Relaxed structures from a DFT study of these cases:
- Au (Fm-3m)
- pseudomorphic Au on Ir(111)

They can include metastable forms and reference structures, such as a clean host or a free molecule. Learned potentials proposed many of the starting structures, and made any amorphous part.

Whole layers (AuIr8), relaxed in r2SCAN+rVV10 with the first 2 atoms held:
9
Lattice="2.7111 0 0 1.3555 2.3478 0 0 0 37.5" pbc="T T F"
Ir 1.355 0.783 2
Ir 2.711 1.565 4.214
Ir 0.001 0.001 6.406
Ir 1.358 0.784 8.629
Ir 2.714 1.567 10.841
Ir 0.004 0.002 13.061
Ir 1.359 0.785 15.269
Ir 2.715 1.567 17.43
Au 0.001 0.001 19.892

Whole layers (AuIr8), relaxed in r2SCAN+rVV10 with the first 2 atoms held:
9
Lattice="2.7111 0 0 1.3555 2.3478 0 0 0 37.5" pbc="T T F"
Ir 1.355 0.783 2
Ir 2.711 1.565 4.214
Ir 0.001 0 6.407
Ir 1.356 0.783 8.629
Ir 2.712 1.566 10.841
Ir 0.001 0.001 13.063
Ir 1.357 0.783 15.27
Ir 2.712 1.565 17.432
Au 1.343 0.776 19.928

Whole layers (AuIr8), relaxed in PBEsol with the first 2 atoms held:
9
Lattice="2.7085 0 0 1.3542 2.3456 0 0 0 37.4648" pbc="T T F"
Ir 1.354 0.782 1.998
Ir 2.708 1.564 4.21
Ir 0.002 0.001 6.4
Ir 1.358 0.784 8.619
Ir 2.714 1.567 10.83
Ir 0.006 0.004 13.047
Ir 1.361 0.786 15.252
Ir 2.716 1.568 17.412
Au 0.005 0.003 19.848

Whole layers (AuIr8), relaxed in rev-vdW-DF2 with the first 2 atoms held:
9
Lattice="2.7288 0 0 1.3644 2.3632 0 0 0 37.7456" pbc="T T F"
Ir 1.364 0.788 2.013
Ir 2.729 1.575 4.241
Ir 4.093 2.363 6.449
Ir 1.363 0.787 8.685
Ir 2.727 1.575 10.913
Ir 4.091 2.362 13.148
Ir 1.363 0.787 15.37
Ir 2.727 1.574 17.546
Au 4.091 2.362 20.023

Whole layers (AuIr8), relaxed in RPBE with the first 2 atoms held:
9
Lattice="2.7481 0 0 1.374 2.3799 0 0 0 38.0126" pbc="T T F"
Ir 1.374 0.793 2.027
Ir 2.748 1.587 4.271
Ir 4.122 2.38 6.492
Ir 1.373 0.793 8.744
Ir 2.747 1.586 10.987
Ir 4.12 2.379 13.238
Ir 1.372 0.792 15.475
Ir 2.746 1.585 17.663
Au 4.119 2.378 20.191

Whole layers (Au2Ir8), relaxed in r2SCAN+rVV10 with the first 2 atoms held:
10
Lattice="2.7111 0 0 1.3555 2.3478 0 0 0 37.5" pbc="T T F"
Ir 1.355 0.783 2
Ir 2.711 1.565 4.214
Ir 0 0 6.406
Ir 1.355 0.783 8.629
Ir 2.711 1.565 10.841
Ir 2.711 0 13.061
Ir 1.355 0.783 15.273
Ir 2.711 1.566 17.432
Au 2.712 0.004 19.866
Au 1.36 0.8 22.526

Whole layers (Au2Ir8), relaxed in r2SCAN+rVV10 with the first 2 atoms held:
10
Lattice="2.7111 0 0 1.3555 2.3478 0 0 0 37.5" pbc="T T F"
Ir 1.355 0.783 2
Ir 2.711 1.565 4.214
Ir 0 0 6.406
Ir 1.356 0.783 8.629
Ir 2.711 1.565 10.841
Ir 0 0.001 13.061
Ir 1.356 0.783 15.273
Ir 2.711 1.566 17.432
Au 0.002 0.001 19.869
Au 2.719 1.569 22.539

Whole layers (Au2Ir8), relaxed in PBEsol with the first 2 atoms held:
10
Lattice="2.7085 0 0 1.3542 2.3456 0 0 0 37.4648" pbc="T T F"
Ir 1.354 0.782 1.998
Ir 2.708 1.564 4.21
Ir 2.708 0.001 6.4
Ir 1.354 0.784 8.621
Ir 2.708 1.566 10.832
Ir 2.708 0.003 13.049
Ir 1.354 0.786 15.258
Ir 2.708 1.569 17.417
Au 2.71 0.012 19.833
Au 1.362 0.815 22.439

Whole layers (Au2Ir8), relaxed in rev-vdW-DF2 with the first 2 atoms held:
10
Lattice="2.7288 0 0 1.3644 2.3632 0 0 0 37.7456" pbc="T T F"
Ir 1.364 0.788 2.013
Ir 2.729 1.575 4.241
Ir 1.365 2.362 6.448
Ir 1.366 0.786 8.685
Ir 2.732 1.573 10.912
Ir 1.368 2.36 13.146
Ir 1.369 0.784 15.371
Ir 2.734 1.571 17.546
Au 1.38 2.357 19.995
Au 1.425 0.789 22.668

Whole layers (Au2Ir8), relaxed in RPBE with the first 2 atoms held:
10
Lattice="2.7481 0 0 1.374 2.3799 0 0 0 38.0126" pbc="T T F"
Ir 1.374 0.793 2.027
Ir 2.748 1.587 4.271
Ir 2.748 0 6.492
Ir 1.374 0.794 8.745
Ir 2.748 1.588 10.988
Ir 2.747 0.002 13.238
Ir 1.373 0.795 15.479
Ir 2.747 1.589 17.666
Au 2.747 0.007 20.16
Au 1.372 0.841 22.978

Whole layers (Au3Ir8), relaxed in r2SCAN+rVV10 with the first 2 atoms held:
11
Lattice="2.7111 0 0 1.3555 2.3478 0 0 0 37.5" pbc="T T F"
Ir 1.355 0.783 2
Ir 2.711 1.565 4.214
Ir 0 0 6.409
Ir 1.356 0.782 8.632
Ir 2.711 1.565 10.844
Ir 0.001 0 13.064
Ir 1.356 0.783 15.277
Ir 2.711 1.565 17.439
Au 0.002 0.003 19.869
Au 1.366 0.798 22.448
Au 2.736 1.601 25.155

Whole layers (Au3Ir8), relaxed in r2SCAN+rVV10 with the first 2 atoms held:
11
Lattice="2.7111 0 0 1.3555 2.3478 0 0 0 37.5" pbc="T T F"
Ir 1.355 0.783 2
Ir 2.711 1.565 4.214
Ir 0 0 6.408
Ir 1.356 0.783 8.631
Ir 2.711 1.566 10.843
Ir 2.711 0.002 13.063
Ir 1.356 0.784 15.276
Ir 2.712 1.567 17.438
Au 2.714 0.008 19.869
Au 1.38 0.825 22.448
Au 2.747 0.067 25.153

Whole layers (Au3Ir8), relaxed in PBEsol with the first 2 atoms held:
11
Lattice="2.7085 0 0 1.3542 2.3456 0 0 0 37.4648" pbc="T T F"
Ir 1.354 0.782 1.998
Ir 2.708 1.564 4.21
Ir 0 0.001 6.402
Ir 1.355 0.784 8.621
Ir 2.71 1.567 10.832
Ir 2.71 0.004 13.049
Ir 1.356 0.786 15.259
Ir 2.71 1.569 17.421
Au 2.71 0.016 19.836
Au 1.354 0.847 22.38
Au 2.691 0.065 25.01

Whole layers (Au3Ir8), relaxed in rev-vdW-DF2 with the first 2 atoms held:
11
Lattice="2.7288 0 0 1.3644 2.3632 0 0 0 37.7456" pbc="T T F"
Ir 1.364 0.788 2.013
Ir 2.729 1.575 4.241
Ir 0.004 0.001 6.449
Ir 1.372 0.789 8.686
Ir 2.739 1.578 10.913
Ir 0.013 0.003 13.146
Ir 1.379 0.791 15.372
Ir 2.745 1.579 17.55
Au 0.025 0.002 19.997
Au 1.431 0.778 22.595
Au 1.444 2.333 25.308

Whole layers (Au3Ir8), relaxed in RPBE with the first 2 atoms held:
11
Lattice="2.7481 0 0 1.374 2.3799 0 0 0 38.0126" pbc="T T F"
Ir 1.374 0.793 2.027
Ir 2.748 1.587 4.271
Ir 2.748 0 6.493
Ir 1.373 0.794 8.746
Ir 2.747 1.587 10.988
Ir 2.746 0.001 13.238
Ir 1.372 0.795 15.48
Ir 2.746 1.588 17.668
Au 2.74 0.003 20.158
Au 1.299 0.825 22.868
Au 2.53 0.066 25.822

Whole layers (Au3Ir8), relaxed in r2SCAN+rVV10 with the first 2 atoms held:
11
Lattice="2.7111 0 0 1.3555 2.3478 0 0 0 37.5" pbc="T T F"
Ir 1.355 0.783 2
Ir 2.711 1.565 4.214
Ir 0.001 0.001 6.408
Ir 1.357 0.784 8.631
Ir 2.713 1.567 10.843
Ir 0.003 0.002 13.062
Ir 1.359 0.785 15.275
Ir 2.715 1.567 17.437
Au 2.71 0.004 19.867
Au 1.324 0.798 22.445
Au 2.657 0.018 25.149

Whole layers (AuIr8, net moment 0.7 μB), relaxed in r2SCAN+rVV10 with the first 2 atoms held:
9
Lattice="2.7111 0 0 1.3555 2.3478 0 0 0 37.5" pbc="T T F"
Ir 1.355 0.783 2
Ir 2.711 1.565 4.214
Ir 4.066 2.348 6.408
Ir 1.355 0.782 8.629
Ir 2.71 1.565 10.846
Ir 4.065 2.348 13.062
Ir 1.355 0.782 15.224
Au 2.71 1.565 17.628
Ir 2.71 0 20.021

Whole layers (AuIr8, net moment 0.7 μB), relaxed in r2SCAN+rVV10 with the first 2 atoms held:
9
Lattice="2.7111 0 0 1.3555 2.3478 0 0 0 37.5" pbc="T T F"
Ir 1.355 0.783 2
Ir 2.711 1.565 4.214
Ir 4.066 2.348 6.408
Ir 1.355 0.782 8.629
Ir 2.71 1.565 10.846
Ir 4.065 2.347 13.063
Ir 1.354 0.782 15.224
Au 2.71 1.565 17.641
Ir 1.355 0.782 20.053

Whole layers (AuIr8), relaxed in PBEsol with the first 2 atoms held:
9
Lattice="2.7085 0 0 1.3542 2.3456 0 0 0 37.4648" pbc="T T F"
Ir 1.354 0.782 1.998
Ir 2.708 1.564 4.21
Ir 4.061 2.345 6.403
Ir 1.351 0.78 8.621
Ir 2.704 1.562 10.836
Ir 4.058 2.344 13.049
Ir 1.349 0.781 15.212
Au 2.704 1.563 17.595
Ir 4.057 2.345 19.962

Whole layers (AuIr8), relaxed in rev-vdW-DF2 with the first 2 atoms held:
9
Lattice="2.7288 0 0 1.3644 2.3632 0 0 0 37.7456" pbc="T T F"
Ir 1.364 0.788 2.013
Ir 2.729 1.575 4.241
Ir 1.364 2.363 6.45
Ir 1.364 0.787 8.685
Ir 2.728 1.575 10.917
Ir 4.092 2.363 13.146
Ir 1.364 0.788 15.324
Au 2.728 1.575 17.739
Ir 2.728 0 20.139

Whole layers (AuIr8), relaxed in RPBE with the first 2 atoms held:
9
Lattice="2.7481 0 0 1.374 2.3799 0 0 0 38.0126" pbc="T T F"
Ir 1.374 0.793 2.027
Ir 2.748 1.587 4.271
Ir 2.748 0 6.493
Ir 1.373 0.793 8.744
Ir 2.747 1.586 10.992
Ir 2.747 0 13.237
Ir 1.373 0.793 15.428
Au 2.748 1.587 17.881
Ir 2.748 0 20.315
